Relaxed structures from a DFT study of interstitial H in amorphous In-Ga-Zn oxide (In:Ga:Zn = 2:1:3)

They can include metastable forms and reference structures, such as a clean host or a free molecule. Learned potentials proposed many of the starting structures, and made any amorphous part.

A periodic cell (Ga12HIn24O90Zn36, charge -1), relaxed in r2SCAN:
163
Lattice="12.7144 0 0 0 12.7144 0 0 0 12.7144" pbc="T T T"
O 9.387 3.434 0.04
O 1.758 3.309 0.051
Zn 10.186 11.029 0.142
O 12.158 11.267 0.323
O 9.108 0.014 0.579
O 11.81 1.542 0.649
Zn 7.78 9.144 0.629
Zn 12.605 9.303 0.669
Zn 5.224 11.128 0.926
O 5.838 0.218 0.958
Zn 9.877 1.855 0.972
In 3.555 4.166 1.145
Zn 4.722 7.125 1.052
Zn 10.12 7.482 1.147
O 1.756 9.271 1.087
Ga 0.127 0.042 1.217
O 11.711 4.625 1.207
O 1.891 0.58 1.262
Zn 0.241 3.036 1.276
O 6.606 7.715 1.299
O 9.666 9.456 1.281
In 7.278 5.71 1.391
Ga 0.399 5.966 1.499
O 12.061 7.598 1.571
O 7.051 10.593 1.724
O 2.222 5.672 1.895
O 5.35 5.29 2.055
In 7.546 12.66 2.126
O 9.128 6.041 2.159
O 4.27 10.395 2.509
O 9.805 2.366 2.878
In 2.595 9.111 2.942
O 12.241 12.494 2.94
Zn 2.464 1.514 2.955
O 6.93 1.77 3.03
O 3.577 3.239 2.997
O 4.387 7.776 2.979
O 0.91 2.823 3.077
In 10.574 4.603 3.104
In 6.087 9.142 3.057
O 0.058 5.584 3.431
In 9.342 10.07 3.446
Zn 10.655 0.731 3.499
Zn 12.088 7.778 3.609
O 8 8.537 3.625
O 9.07 12.169 3.561
Ga 4.935 6.098 3.665
In 1.993 4.659 3.792
Zn 5.118 2.268 3.876
O 3.92 0.742 3.964
Ga 8.196 2.624 3.993
O 1.26 8.083 4.123
O 10.596 6.49 4.343
O 11.052 9.303 4.331
O 8.666 4.389 4.372
In 8.509 6.684 4.425
O 2.089 10.752 4.389
In 4.144 11.499 4.394
O 6.139 10.665 4.515
O 6.485 6.196 4.594
Zn 0.02 2.614 4.787
O 3.622 5.56 4.786
In 0.375 11.994 4.765
O 11.204 3.684 4.993
O 1.195 1.17 5.326
O 11.184 0.347 5.397
O 6.058 3.013 5.415
In 12.054 5.645 5.627
O 8.623 1.868 5.658
O 1.063 4.355 5.761
O 8.868 10.416 5.785
In 1.464 9.107 5.924
In 9.153 12.507 5.927
Zn 6.269 4.807 6.036
Ga 6.991 10.581 6.132
Zn 3.82 6.889 6.153
O 3.517 8.737 6.287
In 10.412 8.856 6.297
O 12.698 10.649 6.281
In 9.489 3.814 6.374
O 8.837 7.475 6.386
O 4.32 11.228 6.448
O 12.501 7.514 6.538
Zn 6.668 1.681 6.641
O 7.147 12.354 6.807
Ga 1.819 1.617 6.976
Zn 11.499 1.085 7.137
O 5.441 6.271 7.146
O 2.998 2.988 7.321
Ga 2.007 4.505 7.336
O 7.86 4.856 7.288
O 6.402 9.279 7.303
O 10.925 5.109 7.375
O 2.646 6.202 7.618
Ga 4.57 9.609 7.626
In 7.242 7.319 7.739
Ga 4.032 12.408 7.78
O 10.395 2.628 7.926
O 9.961 12.678 7.944
O 2.272 0.113 7.952
O 0.26 1.901 8.012
O 5.089 1.166 8.072
O 1.231 9.199 8.137
Ga 12.561 10.418 8.089
O 10.888 9.591 8.231
In 0.63 6.999 8.428
O 7.627 1.973 8.526
Zn 11.875 3.681 8.625
O 0.778 4.764 8.743
Zn 6.602 0.126 8.788
Zn 9.965 5.935 8.781
Ga 9.333 1.492 8.873
Zn 7.26 3.919 8.88
O 4.691 11.116 8.931
Zn 4.081 2.614 9.027
In 4.388 6.176 8.992
O 4.186 8.469 9.148
O 8.89 7.536 9.232
Zn 1.122 0.741 9.447
O 5.407 4.035 9.443
O 12.426 11.68 9.387
Zn 10.447 11.756 9.606
O 6.232 6.938 9.734
O 11.579 6.856 9.684
Zn 2.435 9.155 9.677
O 2.404 2.354 10.088
O 8.804 4.737 10.101
In 10.478 8.659 10.126
O 1.632 7.479 10.21
O 7.478 12.063 10.224
O 10.072 0.959 10.508
O 3.268 5.174 10.497
Zn 7.729 10.332 10.673
Zn 4.081 11.437 10.701
O 11.96 3.557 10.753
In 1.391 4.121 10.764
In 7.929 6.625 10.931
Zn 5.352 8.517 10.882
O 9.728 10.516 10.93
O 2.249 10.576 10.967
Zn 0.392 11.142 11.217
O 0.664 0.538 11.306
O 4.197 0.488 11.341
Zn 5.011 4.411 11.343
Zn 12.713 7.343 11.295
Zn 11.738 1.652 11.358
Zn 8.384 0.468 11.53
O 7.092 1.89 11.518
O 7.361 8.717 11.48
O 12.107 9.137 11.45
Zn 7.915 3.581 11.559
Zn 2.589 6.584 11.69
In 10.719 4.799 11.971
O 9.825 6.73 12.049
O 4.896 10.233 11.987
In 2.494 1.429 12.079
O 6.848 5.169 12.138
O 3.946 7.803 12.184
Ga 5.54 1.346 12.289
O 0.748 5.89 12.263
O 4.537 2.867 12.525
Zn 3.063 9.574 12.49
H 4.176 5.459 12.644

A periodic cell (Ga12HIn24O90Zn36, charge -1), relaxed in HSE06:
163
Lattice="12.7144 0 0 0 12.7144 0 0 0 12.7144" pbc="T T T"
O 1.768 3.298 0.023
Zn 10.184 11.014 0.112
O 12.151 11.27 0.318
O 9.11 0.01 0.561
O 11.853 1.528 0.644
Zn 7.745 9.155 0.611
Zn 12.6 9.299 0.674
O 5.87 0.227 0.948
Zn 5.235 11.147 0.919
Zn 9.922 1.83 0.967
In 3.551 4.17 1.122
Zn 4.665 7.161 1.109
Zn 10.114 7.472 1.127
O 1.739 9.305 1.12
Ga 0.142 0.024 1.223
O 1.898 0.577 1.246
Zn 0.267 3.034 1.273
O 11.717 4.617 1.282
O 6.559 7.761 1.31
O 9.64 9.449 1.257
In 7.236 5.777 1.409
Ga 0.39 5.994 1.544
O 12.034 7.61 1.607
O 7.072 10.607 1.732
O 2.217 5.67 1.873
O 5.312 5.36 2.052
In 7.558 12.677 2.113
O 9.096 6.051 2.157
O 4.27 10.429 2.496
Zn 2.497 1.533 2.922
O 9.849 2.322 2.866
O 12.283 12.466 2.95
O 6.957 1.777 3.036
O 3.603 3.27 2.974
O 4.372 7.833 3.036
In 2.584 9.198 2.961
O 0.955 2.842 3.062
In 10.571 4.625 3.124
In 6.071 9.177 3.057
In 9.258 10.078 3.382
Zn 10.673 0.668 3.51
O 0.101 5.616 3.468
O 9.063 12.157 3.533
Zn 12.026 7.828 3.649
O 7.965 8.532 3.631
Ga 4.924 6.14 3.678
In 2.02 4.671 3.777
Zn 5.135 2.294 3.882
O 3.931 0.771 3.958
Ga 8.27 2.6 3.951
O 1.188 8.218 4.077
O 8.69 4.37 4.337
O 10.593 6.473 4.358
In 8.509 6.689 4.421
O 10.904 9.309 4.379
O 2.16 10.799 4.423
In 4.17 11.544 4.383
O 6.154 10.731 4.456
O 6.502 6.162 4.554
Zn 0.063 2.646 4.761
O 3.602 5.616 4.783
In 0.414 11.981 4.774
O 11.221 3.688 4.973
O 1.169 1.161 5.317
O 11.165 0.281 5.404
O 5.983 3.02 5.468
O 8.64 1.877 5.633
In 12.093 5.63 5.618
O 1.096 4.307 5.741
O 8.693 10.49 5.815
In 9.12 12.521 5.933
Zn 6.302 4.818 6.024
In 1.447 9.033 5.955
Zn 3.834 6.888 6.204
Ga 6.769 10.722 6.181
In 9.512 3.816 6.348
O 3.498 8.748 6.347
In 10.138 9.019 6.295
O 0.034 10.623 6.259
O 8.768 7.483 6.388
O 4.574 11.261 6.432
O 0.073 7.359 6.526
Zn 6.678 1.705 6.626
O 7.14 12.455 6.843
Ga 1.825 1.604 6.95
Zn 11.503 1.066 7.112
O 7.889 4.821 7.24
O 5.48 6.294 7.155
O 3.005 2.956 7.314
Ga 2.033 4.48 7.311
O 10.935 5.112 7.352
O 6.376 9.328 7.364
O 2.724 6.131 7.661
Ga 4.539 9.535 7.705
In 7.213 7.377 7.772
Ga 4.043 12.364 7.776
O 2.281 0.079 7.87
O 10.421 2.628 7.891
O 9.943 12.692 7.939
O 0.271 1.869 7.993
Ga 12.558 10.391 8.055
O 5.065 1.115 8.16
O 1.212 9.179 8.169
O 10.869 9.588 8.162
O 7.656 2.012 8.531
In 0.685 6.948 8.455
Zn 11.896 3.677 8.596
O 0.809 4.73 8.726
Zn 6.658 0.258 8.849
Zn 9.963 5.943 8.757
Ga 9.361 1.523 8.857
Zn 7.267 3.964 8.864
O 4.401 10.992 8.935
Zn 4.082 2.604 9.017
In 4.429 6.118 9.014
O 8.896 7.562 9.227
O 4.178 8.368 9.204
Zn 1.15 0.708 9.405
O 5.402 4.045 9.439
O 12.42 11.639 9.364
O 11.581 6.88 9.636
Zn 10.463 11.79 9.598
O 6.264 6.904 9.747
Zn 2.43 9.133 9.696
O 8.762 4.752 10.05
O 2.417 2.314 10.079
In 10.498 8.679 10.066
O 1.609 7.459 10.245
O 7.386 12.057 10.28
O 10.071 0.961 10.491
O 3.255 5.15 10.515
Zn 7.738 10.317 10.644
O 11.999 3.559 10.745
In 1.419 4.073 10.73
Zn 4.049 11.412 10.749
In 7.968 6.61 10.926
Zn 5.338 8.463 10.931
O 9.72 10.517 10.878
O 2.221 10.536 11.007
Zn 0.384 11.138 11.21
O 0.669 0.527 11.263
Zn 12.667 7.331 11.283
O 4.192 0.46 11.387
Zn 11.748 1.655 11.353
Zn 5.035 4.39 11.358
Zn 8.373 0.482 11.519
O 7.092 1.921 11.518
O 7.362 8.7 11.468
O 12.055 9.123 11.465
Zn 7.976 3.6 11.575
Zn 2.55 6.542 11.703
In 10.833 4.796 12.027
O 9.86 6.666 12.048
O 4.885 10.201 12.012
In 2.484 1.41 12.067
O 6.9 5.175 12.17
O 3.902 7.769 12.219
Ga 5.547 1.349 12.285
O 0.658 5.883 12.294
O 4.54 2.856 12.527
Zn 3.044 9.546 12.51
H 4.19 5.433 12.63
O 9.511 3.367 12.654

A periodic cell (Ga12HIn24O90Zn36, charge -1), relaxed in r2SCAN:
163
Lattice="12.7144 0 0 0 12.7144 0 0 0 12.7144" pbc="T T T"
O 1.65 3.186 0.144
Zn 10.194 11.019 0.157
O 12.167 11.221 0.323
O 9.126 0.004 0.584
Zn 7.786 9.163 0.62
Zn 12.627 9.265 0.637
O 11.814 1.472 0.676
Zn 5.27 11.136 0.912
O 5.877 0.212 0.973
Zn 9.886 1.842 0.98
In 3.387 4.231 0.961
O 1.79 9.297 1.046
Zn 4.642 7.404 1.092
Zn 10.097 7.448 1.132
Ga 0.129 12.692 1.246
O 1.909 0.471 1.272
O 2.229 6.032 1.269
O 6.565 7.815 1.347
O 9.663 9.432 1.282
Zn 0.174 2.96 1.396
O 11.724 4.579 1.436
In 7.12 5.786 1.448
Ga 0.38 5.978 1.563
O 12.043 7.594 1.575
O 7.104 10.61 1.745
O 5.047 5.492 1.759
O 9.027 6.023 2.133
In 7.581 12.683 2.137
O 4.303 10.453 2.498
Zn 2.474 1.463 2.902
O 9.725 2.333 2.89
O 3.563 3.305 2.875
In 2.568 9.246 2.941
O 6.923 1.811 2.957
O 12.227 12.465 2.968
O 0.93 2.712 3.145
In 10.417 4.468 3.09
O 4.347 7.872 3.055
In 6.092 9.202 3.09
In 9.308 10.09 3.443
Zn 10.651 0.741 3.519
O 0.474 5.644 3.461
Ga 4.841 6.119 3.524
Zn 12.073 7.872 3.593
O 9.067 12.184 3.593
Zn 5.128 2.294 3.74
O 7.977 8.552 3.686
In 2.085 4.443 3.937
O 3.936 0.807 3.951
Ga 8.037 2.645 4.114
O 1.209 8.229 4.09
O 6.54 5.98 4.157
O 10.712 6.405 4.16
In 8.578 6.673 4.326
O 11.011 9.336 4.319
O 8.676 4.386 4.43
O 2.144 10.841 4.363
In 4.173 11.562 4.397
O 6.181 10.751 4.508
Zn 12.707 2.531 4.849
O 3.684 5.522 4.76
In 0.398 11.976 4.788
O 11.229 3.691 4.944
O 6.203 2.998 5.274
O 11.214 0.357 5.419
O 1.213 1.127 5.387
In 12.164 5.644 5.535
O 8.646 1.864 5.702
O 1.041 4.161 5.811
O 8.878 10.419 5.815
Zn 6.356 4.849 5.869
In 1.45 9 5.984
In 9.184 12.505 5.954
Zn 3.785 6.909 6.127
Ga 7.003 10.614 6.141
O 8.881 7.417 6.294
O 3.532 8.781 6.285
In 10.44 8.845 6.301
O 0.075 10.627 6.317
In 9.57 3.824 6.385
O 4.388 11.267 6.443
O 12.324 7.591 6.468
Zn 6.696 1.703 6.659
O 7.176 12.37 6.838
Ga 1.858 1.668 6.997
O 5.489 6.303 6.993
O 2.127 6.398 7.056
Zn 11.548 1.065 7.175
O 7.863 4.84 7.222
O 3.04 3.045 7.315
O 6.425 9.276 7.277
Ga 2.036 4.581 7.36
O 11.034 5.112 7.351
Ga 4.594 9.624 7.62
In 7.32 7.332 7.681
Ga 4.088 12.435 7.781
O 10.444 2.639 7.938
O 2.348 0.178 7.991
O 0.3 1.9 8.046
O 9.995 12.686 7.96
O 5.14 1.208 8.059
Ga 12.58 10.393 8.117
O 1.187 9.099 8.222
O 10.871 9.644 8.24
In 0.564 6.974 8.39
O 7.671 1.973 8.549
Zn 11.964 3.657 8.656
Zn 6.654 0.15 8.8
O 0.863 4.773 8.829
Zn 10.016 5.903 8.76
Ga 9.384 1.507 8.889
Zn 7.314 3.923 8.856
H 3.199 5.15 8.904
In 4.592 6.139 8.947
O 4.716 11.117 8.926
Zn 4.091 2.65 9.018
O 4.234 8.428 9.116
O 8.935 7.528 9.182
O 12.46 11.678 9.387
Zn 1.162 0.754 9.466
O 5.471 4.022 9.486
O 11.579 6.887 9.631
Zn 10.48 11.742 9.611
O 6.338 6.937 9.658
Zn 2.459 8.985 9.726
O 8.78 4.741 10.029
O 2.46 2.395 10.144
In 10.488 8.67 10.114
O 1.725 7.261 10.287
O 7.43 12.075 10.288
O 10.091 0.926 10.52
O 12.014 3.456 10.719
Zn 7.737 10.342 10.697
Zn 4.097 11.467 10.689
Zn 5.394 8.535 10.844
In 1.428 4.139 10.862
In 8.004 6.611 10.918
O 2.291 10.522 10.908
O 9.736 10.508 10.94
Zn 0.014 7.323 11.24
Zn 0.438 11.112 11.205
O 0.701 0.49 11.311
O 4.233 0.511 11.386
Zn 11.765 1.621 11.38
Zn 5.214 4.28 11.386
O 12.174 9.128 11.399
Zn 8.4 0.486 11.538
O 3.353 4.968 11.547
O 7.379 8.697 11.468
O 7.151 1.951 11.585
Zn 8.063 3.62 11.582
In 10.96 4.825 12.048
Zn 2.504 6.64 12.013
O 9.87 6.717 12.026
O 4.941 10.262 11.967
In 2.49 1.382 12.107
O 4.016 7.823 12.115
O 6.895 5.187 12.163
O 0.236 5.694 12.176
Ga 5.59 1.368 12.334
Zn 3.111 9.604 12.462
O 4.667 2.9 12.685
O 9.575 3.433 12.699

A periodic cell (Ga12HIn24O90Zn36, charge -1), relaxed in HSE06:
163
Lattice="12.7144 0 0 0 12.7144 0 0 0 12.7144" pbc="T T T"
O 1.66 3.172 0.137
Zn 10.199 11.003 0.146
O 12.173 11.222 0.324
Zn 7.775 9.164 0.62
Zn 12.636 9.261 0.639
O 9.128 12.713 0.571
O 11.824 1.465 0.677
O 5.919 0.215 0.946
Zn 5.273 11.153 0.916
Zn 9.898 1.831 0.992
In 3.392 4.222 0.963
Zn 4.638 7.407 1.11
Zn 10.099 7.435 1.129
O 1.793 9.292 1.069
O 1.897 0.482 1.268
O 2.218 5.993 1.289
O 9.654 9.425 1.28
Ga 0.125 12.685 1.258
Zn 0.182 2.956 1.393
In 7.118 5.806 1.42
O 6.561 7.819 1.352
O 11.715 4.569 1.461
Ga 0.368 5.973 1.568
O 12.039 7.589 1.582
O 7.099 10.612 1.748
O 5.064 5.5 1.77
O 9.004 6.011 2.14
In 7.598 12.671 2.124
O 4.315 10.457 2.5
Zn 2.489 1.485 2.891
O 9.739 2.317 2.895
O 3.568 3.333 2.881
O 6.943 1.778 2.964
In 2.574 9.28 2.953
O 12.242 12.469 2.981
O 0.957 2.751 3.138
In 10.401 4.462 3.102
O 4.358 7.887 3.066
In 6.094 9.213 3.088
In 9.308 10.069 3.442
Zn 10.643 0.709 3.542
O 0.464 5.679 3.473
Ga 4.858 6.135 3.526
Zn 12.089 7.853 3.603
O 9.07 12.148 3.576
Zn 5.143 2.295 3.736
O 7.972 8.549 3.682
O 3.948 0.813 3.934
In 2.087 4.493 3.915
Ga 8.049 2.62 4.114
O 1.218 8.275 4.1
O 6.54 5.993 4.191
O 10.687 6.388 4.172
In 8.565 6.671 4.32
O 10.987 9.299 4.33
O 2.166 10.899 4.305
O 8.673 4.362 4.425
In 4.183 11.578 4.39
O 6.166 10.737 4.515
O 3.676 5.558 4.743
Zn 0.023 2.568 4.83
In 0.428 11.983 4.788
O 11.226 3.687 4.943
O 6.217 2.985 5.27
O 11.212 0.312 5.431
O 1.201 1.14 5.39
In 12.135 5.632 5.541
O 8.666 1.837 5.692
O 1.043 4.194 5.792
O 8.865 10.413 5.818
Zn 6.388 4.842 5.865
In 1.44 8.951 6.012
In 9.19 12.481 5.966
Zn 3.799 6.917 6.136
Ga 6.993 10.618 6.138
O 8.851 7.413 6.293
O 3.513 8.788 6.316
In 10.416 8.812 6.289
O 0.154 10.631 6.312
In 9.571 3.803 6.378
O 4.393 11.278 6.434
O 12.327 7.563 6.468
Zn 6.708 1.692 6.652
O 7.182 12.366 6.835
Ga 1.855 1.682 6.99
O 5.506 6.313 6.999
O 2.147 6.402 7.086
Zn 11.542 1.063 7.166
O 7.878 4.8 7.207
O 3.025 3.065 7.315
Ga 2.02 4.591 7.348
O 11.02 5.098 7.348
O 6.415 9.295 7.29
Ga 4.583 9.636 7.633
In 7.307 7.371 7.688
Ga 4.087 12.44 7.77
O 10.445 2.632 7.931
O 2.355 0.202 7.977
O 0.298 1.905 8.033
O 9.989 12.686 7.96
O 5.138 1.204 8.057
Ga 12.581 10.385 8.092
O 1.164 9.074 8.233
O 10.878 9.631 8.187
In 0.571 6.961 8.405
O 7.676 1.969 8.539
Zn 11.966 3.653 8.657
Zn 6.663 0.16 8.797
O 0.872 4.773 8.832
Zn 9.997 5.902 8.753
Ga 9.384 1.508 8.878
Zn 7.312 3.922 8.85
In 4.615 6.145 8.934
O 4.671 11.124 8.924
Zn 4.092 2.659 9.005
H 3.193 5.22 8.988
O 4.239 8.435 9.129
O 8.938 7.553 9.181
O 12.453 11.649 9.377
Zn 1.177 0.78 9.452
O 5.468 4.028 9.484
O 6.356 6.936 9.642
O 11.569 6.896 9.608
Zn 10.491 11.771 9.62
Zn 2.452 8.968 9.729
O 8.764 4.752 10.018
O 2.46 2.396 10.147
In 10.51 8.692 10.061
O 1.693 7.263 10.314
O 7.42 12.068 10.286
O 10.084 0.932 10.51
O 12.025 3.465 10.725
Zn 7.76 10.333 10.672
Zn 4.088 11.471 10.702
In 1.433 4.129 10.866
In 8.015 6.618 10.905
Zn 5.381 8.538 10.864
O 2.282 10.51 10.913
O 9.744 10.5 10.912
Zn 12.688 7.301 11.238
Zn 0.435 11.111 11.195
O 0.692 0.492 11.284
O 4.21 0.516 11.426
Zn 11.755 1.629 11.384
Zn 5.211 4.291 11.383
O 12.139 9.111 11.412
Zn 8.381 0.495 11.531
O 7.37 8.698 11.464
O 7.138 1.965 11.564
Zn 8.068 3.63 11.59
O 3.338 4.952 11.568
Zn 2.501 6.627 12.018
O 9.858 6.663 12.044
O 4.92 10.266 11.981
In 2.459 1.368 12.103
In 10.967 4.807 12.074
O 4.003 7.819 12.134
O 6.907 5.205 12.154
O 0.223 5.686 12.195
Ga 5.586 1.386 12.337
Zn 3.096 9.601 12.467
O 4.71 2.931 12.71
O 9.597 3.399 12.67

A periodic cell (Ga12HIn24O90Zn36, charge -1), relaxed in r2SCAN:
163
Lattice="12.7144 0 0 0 12.7144 0 0 0 12.7144" pbc="T T T"
O 1.793 3.215 0.083
Zn 10.123 11.018 0.129
O 12.096 11.266 0.323
Zn 7.801 9.212 0.46
O 11.826 1.502 0.681
Zn 12.528 9.324 0.684
O 9.055 12.703 0.699
Zn 5.265 11.202 0.799
Zn 9.88 1.781 1.009
O 5.79 0.301 1.077
In 3.527 4.141 1.095
Zn 10.109 7.48 1.132
O 1.665 9.392 1.149
O 11.673 4.616 1.213
Zn 4.76 7.375 1.176
Ga 0.091 12.706 1.249
O 1.865 0.512 1.263
Zn 0.191 3.024 1.252
O 9.657 9.437 1.301
Ga 0.382 5.93 1.43
O 6.66 7.824 1.363
O 12.073 7.563 1.506
In 7.245 5.801 1.552
O 7.045 10.615 1.583
O 2.25 5.686 1.759
O 5.154 5.506 1.895
O 9.142 6.111 2.238
In 7.467 12.595 2.304
O 4.213 10.436 2.362
Zn 2.426 1.623 2.867
O 9.835 2.352 2.879
In 2.604 9.135 2.931
O 0.932 2.904 3.037
O 3.62 3.368 3.01
In 6.165 9.293 3.03
O 12.223 12.468 2.974
O 6.943 1.793 3.092
In 10.561 4.629 3.111
O 4.477 7.927 3.143
O 0.124 5.654 3.39
Zn 12.256 7.702 3.526
In 9.476 10.025 3.47
Zn 10.647 0.713 3.553
Ga 4.925 6.17 3.643
O 9.095 12.105 3.637
O 3.884 0.909 3.824
In 2.034 4.728 3.755
O 7.99 8.642 3.804
Zn 5.14 2.351 3.936
Ga 8.265 2.598 4.009
O 11.302 9.306 4.124
In 4.012 11.674 4.093
O 1.413 8.027 4.17
O 6.165 11.111 4.156
O 8.728 4.37 4.388
O 6.577 6.053 4.404
O 10.652 6.503 4.393
O 2.089 10.755 4.417
In 8.575 6.777 4.534
Zn 0.091 2.578 4.755
O 3.645 5.628 4.784
In 0.325 11.934 4.802
O 11.293 3.669 4.947
O 1.235 1.114 5.253
O 11.227 0.314 5.443
O 6.055 2.978 5.536
O 8.738 1.831 5.649
In 12.105 5.61 5.636
O 1.133 4.38 5.728
O 9.27 10.301 5.941
Zn 6.466 4.788 5.96
In 1.567 9.095 5.952
Ga 6.248 11.111 5.983
In 9.195 12.384 5.95
Zn 3.782 6.881 6.199
In 10.898 8.863 6.158
O 4.462 11.645 6.176
In 9.615 3.676 6.345
O 12.667 10.499 6.305
O 3.591 8.761 6.383
O 12.667 7.47 6.527
O 9.106 7.628 6.49
Zn 6.738 1.641 6.724
O 7.222 12.46 6.667
Ga 1.826 1.561 6.922
O 6.268 9.468 6.855
Zn 11.497 1.071 7.198
O 8.016 4.803 7.206
O 5.481 6.247 7.157
H 6.164 6.931 7.167
O 3.011 2.926 7.287
Ga 2.024 4.443 7.337
O 10.9 5.157 7.338
O 2.768 6.101 7.701
In 8.287 9.303 7.708
Ga 4.655 9.395 7.777
Ga 4.036 12.406 7.775
O 2.26 0.055 7.894
O 0.297 1.899 7.944
Zn 9.365 6.212 7.935
O 10.432 2.63 8.028
O 9.964 12.671 7.979
O 1.344 9.167 8.172
Ga 12.62 10.324 8.169
O 5.063 1.108 8.321
O 11.012 9.397 8.284
In 0.664 6.976 8.498
O 7.635 2.004 8.561
Zn 11.749 3.906 8.72
O 0.821 4.747 8.742
Zn 7.254 3.982 8.83
O 4.383 10.937 8.814
Ga 9.336 1.469 8.918
Zn 4.015 2.632 9.043
In 4.371 6.096 9.151
O 5.348 4.056 9.33
O 8.852 7.497 9.264
O 4.358 8.314 9.258
O 12.43 11.673 9.346
Zn 1.043 0.723 9.384
Zn 6.463 0.72 9.573
Zn 10.449 11.689 9.621
Zn 2.551 9.155 9.732
O 11.718 6.788 9.783
O 2.376 2.301 10.095
O 8.594 4.645 10.12
O 1.808 7.436 10.226
In 10.488 8.48 10.209
Zn 7.822 10.212 10.153
O 7.148 11.955 10.511
O 9.973 0.845 10.557
O 5.806 6.486 10.626
O 11.998 3.553 10.737
Zn 4.165 11.458 10.673
In 1.418 4.083 10.791
O 3.332 5.081 10.878
In 7.908 6.544 10.912
O 9.733 10.456 10.937
O 2.253 10.63 10.957
Zn 5.372 8.416 11.13
O 0.545 0.532 11.25
Zn 0.352 11.123 11.208
Zn 5.362 4.584 11.329
Zn 0.127 7.394 11.293
Zn 11.588 1.682 11.395
O 7.003 1.793 11.397
O 7.372 8.701 11.381
O 12.175 9.158 11.435
O 4.2 0.508 11.455
Zn 8.003 3.439 11.576
Zn 8.308 0.256 11.652
Zn 2.561 6.565 11.845
In 10.758 4.847 11.887
In 2.357 1.292 12.039
O 9.851 6.75 12.019
O 4.816 10.2 11.977
O 0.691 5.821 12.226
Ga 5.505 1.444 12.421
O 7.119 5.011 12.403
O 3.795 7.838 12.406
O 9.655 3.186 12.475
Zn 2.971 9.677 12.545
O 4.786 3.129 12.559

A periodic cell (Ga12HIn24O90Zn36, charge -1), relaxed in HSE06:
163
Lattice="12.7144 0 0 0 12.7144 0 0 0 12.7144" pbc="T T T"
O 1.802 3.218 0.078
Zn 10.144 10.992 0.113
O 12.112 11.261 0.328
Zn 7.785 9.213 0.463
O 11.839 1.503 0.68
Zn 12.551 9.307 0.678
O 9.068 12.695 0.677
Zn 5.262 11.213 0.811
O 5.83 0.308 1.044
Zn 9.897 1.766 1.014
In 3.536 4.131 1.104
Zn 10.116 7.468 1.133
Zn 4.738 7.373 1.194
O 1.68 9.375 1.16
O 1.856 0.533 1.255
Zn 0.217 3.011 1.27
O 11.686 4.604 1.288
O 9.649 9.428 1.297
Ga 0.094 12.703 1.251
O 6.641 7.835 1.367
In 7.238 5.828 1.52
Ga 0.391 5.934 1.459
O 12.075 7.557 1.519
O 7.04 10.619 1.599
O 2.26 5.667 1.744
O 5.173 5.513 1.917
O 9.112 6.099 2.237
In 7.5 12.595 2.26
O 4.208 10.457 2.372
Zn 2.441 1.628 2.86
O 9.839 2.319 2.885
In 2.613 9.178 2.939
O 0.966 2.928 3.047
O 3.636 3.372 3.009
In 6.165 9.297 3.031
O 12.244 12.463 2.979
O 6.961 1.747 3.102
In 10.509 4.612 3.125
O 4.483 7.946 3.147
O 0.186 5.704 3.424
Zn 12.284 7.712 3.532
In 9.472 10.014 3.463
Zn 10.649 0.676 3.562
O 9.093 12.077 3.618
Ga 4.95 6.197 3.652
O 3.892 0.898 3.807
In 2.061 4.742 3.757
O 7.99 8.644 3.789
Zn 5.153 2.334 3.932
Ga 8.277 2.558 4.01
O 11.265 9.265 4.134
In 4.027 11.679 4.11
O 1.427 8.088 4.172
O 6.133 11.064 4.184
O 8.705 4.331 4.377
O 6.587 6.086 4.439
O 10.629 6.45 4.371
O 2.106 10.788 4.424
In 8.577 6.799 4.529
Zn 0.125 2.626 4.76
O 3.653 5.655 4.768
In 0.348 11.962 4.806
O 11.29 3.676 4.934
O 1.23 1.128 5.264
O 11.226 0.295 5.444
O 6.057 2.964 5.535
In 12.103 5.616 5.617
O 8.758 1.819 5.655
O 1.13 4.39 5.731
Zn 6.478 4.777 5.943
O 9.273 10.302 5.931
In 1.578 9.121 5.951
Ga 6.235 11.101 6
In 9.204 12.369 5.954
Zn 3.773 6.869 6.22
In 10.894 8.871 6.162
O 4.464 11.662 6.19
In 9.617 3.683 6.33
O 12.693 10.519 6.288
O 3.579 8.753 6.403
O 12.663 7.471 6.51
O 9.11 7.643 6.477
O 7.232 12.449 6.639
Zn 6.777 1.633 6.703
Ga 1.822 1.555 6.931
O 6.252 9.466 6.872
Zn 11.486 1.094 7.182
O 8.02 4.795 7.188
O 5.47 6.236 7.168
H 6.145 6.921 7.169
O 2.988 2.929 7.294
O 10.891 5.166 7.308
Ga 1.995 4.438 7.353
O 2.757 6.086 7.715
In 8.282 9.325 7.696
Ga 4.646 9.382 7.791
Ga 4.029 12.394 7.794
O 2.259 0.052 7.896
O 0.295 1.883 7.939
Zn 9.353 6.222 7.913
O 10.433 2.656 8.022
O 9.96 12.694 7.971
Ga 12.634 10.341 8.147
O 1.34 9.171 8.158
O 11.029 9.425 8.251
O 5.043 1.087 8.356
O 7.636 1.999 8.545
In 0.671 6.991 8.478
Zn 11.703 3.973 8.747
Zn 7.23 3.979 8.811
O 0.801 4.755 8.753
O 4.355 10.919 8.826
Ga 9.341 1.493 8.905
Zn 4.003 2.627 9.036
In 4.372 6.09 9.152
O 5.324 4.058 9.324
O 8.879 7.477 9.282
O 4.345 8.299 9.262
O 12.433 11.662 9.348
Zn 1.037 0.724 9.38
Zn 6.478 0.715 9.564
Zn 10.45 11.711 9.606
O 11.713 6.835 9.716
Zn 2.54 9.146 9.726
O 2.362 2.311 10.103
O 8.542 4.626 10.104
In 10.496 8.517 10.149
Zn 7.829 10.205 10.142
O 1.77 7.443 10.228
O 9.975 0.874 10.542
O 7.157 11.953 10.508
O 5.822 6.48 10.602
Zn 4.15 11.449 10.693
O 11.989 3.577 10.765
In 1.415 4.083 10.791
O 3.312 5.092 10.865
In 7.926 6.527 10.899
O 9.748 10.467 10.917
O 2.247 10.607 10.968
Zn 5.382 8.4 11.135
O 0.546 0.532 11.245
Zn 0.352 11.111 11.207
Zn 5.358 4.591 11.316
Zn 0.075 7.362 11.268
Zn 11.601 1.683 11.39
O 6.996 1.804 11.389
O 7.382 8.687 11.383
O 12.142 9.138 11.449
O 4.175 0.507 11.481
Zn 8.308 0.271 11.636
Zn 8.01 3.449 11.587
Zn 2.534 6.57 11.83
In 2.341 1.301 12.035
In 10.79 4.819 11.993
O 9.859 6.678 12.047
O 4.816 10.196 11.992
O 0.653 5.818 12.244
Ga 5.499 1.454 12.406
O 7.111 5.023 12.398
O 3.799 7.816 12.402
O 9.642 3.196 12.518
Zn 2.977 9.651 12.543
O 4.79 3.142 12.565
